Relaxed structures from a DFT study of atomic H adsorbed on bare Si(111), with adatoms and rest atoms (2×2)

They can include metastable forms and reference structures, such as a clean host or a free molecule. Learned potentials proposed many of the starting structures, and made any amorphous part.

A slab (H13Si75, net moment 1 μB), relaxed in r2SCAN+rVV10 with the first 36 atoms held:
88
Lattice="13.3149 0 0 -6.6574 11.531 0 0 0 27" pbc="T T F"
H 2.221 0.004 5
H 8.894 0.004 5.002
H 5.543 1.939 5.002
H 12.199 1.91 5.002
H 2.236 3.848 5.002
H 8.879 3.847 5
H -1.115 5.782 5.002
H 5.541 5.754 5.002
H -4.421 7.691 5.002
H 2.221 7.691 5
H -1.116 9.598 5.002
H 5.543 9.626 5.002
Si 2.219 0 6.497
Si 8.877 0 6.497
Si -1.11 1.922 6.497
Si 5.548 1.922 6.497
Si 2.219 3.844 6.497
Si 8.877 3.844 6.497
Si -1.11 5.766 6.497
Si 5.548 5.766 6.497
Si -4.438 7.687 6.497
Si 2.219 7.687 6.497
Si -1.11 9.609 6.497
Si 5.548 9.609 6.497
Si 0 0 7.282
Si 6.657 0 7.282
Si 3.329 1.922 7.282
Si 9.986 1.922 7.282
Si 0 3.844 7.282
Si 6.657 3.844 7.282
Si -3.329 5.766 7.282
Si 3.329 5.766 7.282
Si 0 7.687 7.282
Si 6.657 7.687 7.282
Si -3.329 9.609 7.282
Si 3.329 9.609 7.282
Si 0.062 0.007 9.624
Si 3.307 1.884 9.62
Si 9.944 1.985 9.627
Si 6.717 3.844 9.625
Si 9.944 5.704 9.628
Si 3.3 5.817 9.625
Si 0.075 7.683 9.627
Si 3.297 9.542 9.628
Si -3.354 9.666 9.624
Si 6.671 0.003 9.665
Si -0.004 3.857 9.665
Si 6.649 7.673 9.665
Si 11.088 0 10.064
Si 4.443 3.851 10.118
Si -2.215 7.681 10.064
Si 4.461 0.008 10.488
Si 1.105 1.945 10.488
Si 7.757 1.915 10.527
Si -2.207 3.844 10.517
Si 1.109 5.753 10.527
Si 7.757 5.774 10.529
Si 4.451 7.683 10.529
Si 1.103 9.62 10.517
Si 7.756 9.591 10.474
Si 11.082 -0.001 12.335
Si -2.213 7.674 12.335
Si 4.442 3.85 12.38
Si 4.441 0.027 12.882
Si 1.131 1.938 12.882
Si 7.82 2.048 12.93
Si 10.938 3.852 12.922
Si 7.803 5.626 12.933
Si 1.193 5.874 12.93
Si 4.3 7.649 12.934
Si 1.196 9.477 12.922
Si -5.542 9.62 12.868
Si 8.972 0.006 13.447
Si -1.152 5.85 13.447
Si 12.122 1.831 13.457
Si 5.496 2.077 13.526
Si 2.38 3.876 13.526
Si 5.475 5.639 13.519
Si -4.32 7.643 13.458
Si -1.146 9.491 13.456
Si 5.451 9.69 13.458
Si 2.222 0.005 13.618
Si 8.868 3.841 14.034
Si 2.221 7.679 14.032
Si 11.08 0 14.741
Si -2.211 7.673 14.74
Si 4.445 3.854 14.957
H -4.442 11.524 15.111

A slab (H13Si75, net moment 1 μB), relaxed in r2SCAN+rVV10 with the first 36 atoms held:
88
Lattice="13.3149 0 0 -6.6574 11.531 0 0 0 27" pbc="T T F"
H 2.221 0.004 5
H 8.894 0.004 5.002
H 5.543 1.939 5.002
H 12.199 1.91 5.002
H 2.236 3.848 5.002
H 8.879 3.847 5
H -1.115 5.782 5.002
H 5.541 5.754 5.002
H -4.421 7.691 5.002
H 2.221 7.691 5
H -1.116 9.598 5.002
H 5.543 9.626 5.002
Si 2.219 0 6.497
Si 8.877 0 6.497
Si -1.11 1.922 6.497
Si 5.548 1.922 6.497
Si 2.219 3.844 6.497
Si 8.877 3.844 6.497
Si -1.11 5.766 6.497
Si 5.548 5.766 6.497
Si -4.438 7.687 6.497
Si 2.219 7.687 6.497
Si -1.11 9.609 6.497
Si 5.548 9.609 6.497
Si 0 0 7.282
Si 6.657 0 7.282
Si 3.329 1.922 7.282
Si 9.986 1.922 7.282
Si 0 3.844 7.282
Si 6.657 3.844 7.282
Si -3.329 5.766 7.282
Si 3.329 5.766 7.282
Si 0 7.687 7.282
Si 6.657 7.687 7.282
Si -3.329 9.609 7.282
Si 3.329 9.609 7.282
Si 3.305 1.865 9.632
Si 9.957 1.994 9.632
Si 6.734 3.853 9.632
Si 9.955 5.714 9.613
Si 3.284 5.829 9.633
Si 0.063 7.69 9.614
Si 3.284 9.549 9.632
Si -3.353 9.653 9.613
Si -6.594 11.524 9.632
Si -0.011 3.865 9.665
Si 6.653 7.673 9.666
Si 0.017 11.529 9.666
Si 11.087 0.002 10.073
Si 4.443 3.853 10.073
Si -2.215 7.682 10.063
Si 1.096 1.948 10.477
Si 7.762 1.914 10.518
Si -2.207 3.857 10.535
Si 1.094 5.763 10.535
Si 7.771 5.782 10.534
Si 4.451 7.689 10.519
Si 1.095 9.615 10.534
Si 7.764 9.582 10.496
Si -2.192 11.521 10.496
Si 11.087 0.008 12.345
Si 4.445 3.86 12.345
Si -2.214 7.686 12.287
Si 1.111 1.925 12.882
Si 7.851 2.051 12.925
Si 10.96 3.899 12.945
Si 7.862 5.667 12.943
Si 1.134 5.912 12.945
Si 4.286 7.683 12.926
Si 1.153 9.479 12.943
Si -5.519 9.579 12.906
Si -2.205 11.495 12.906
Si 12.103 1.851 13.47
Si 5.511 2.041 13.467
Si 2.337 3.898 13.469
Si 5.514 5.686 13.455
Si -1.211 5.946 13.531
Si -4.212 7.652 13.538
Si -1.188 9.4 13.538
Si 5.467 9.703 13.466
Si -4.436 11.53 13.533
Si 2.31 11.522 13.454
Si 8.878 3.849 14.035
Si 2.216 7.691 14.037
Si 11.074 0.002 14.748
Si 4.449 3.866 14.748
Si -2.209 7.678 14.956
H -2.215 7.688 16.453
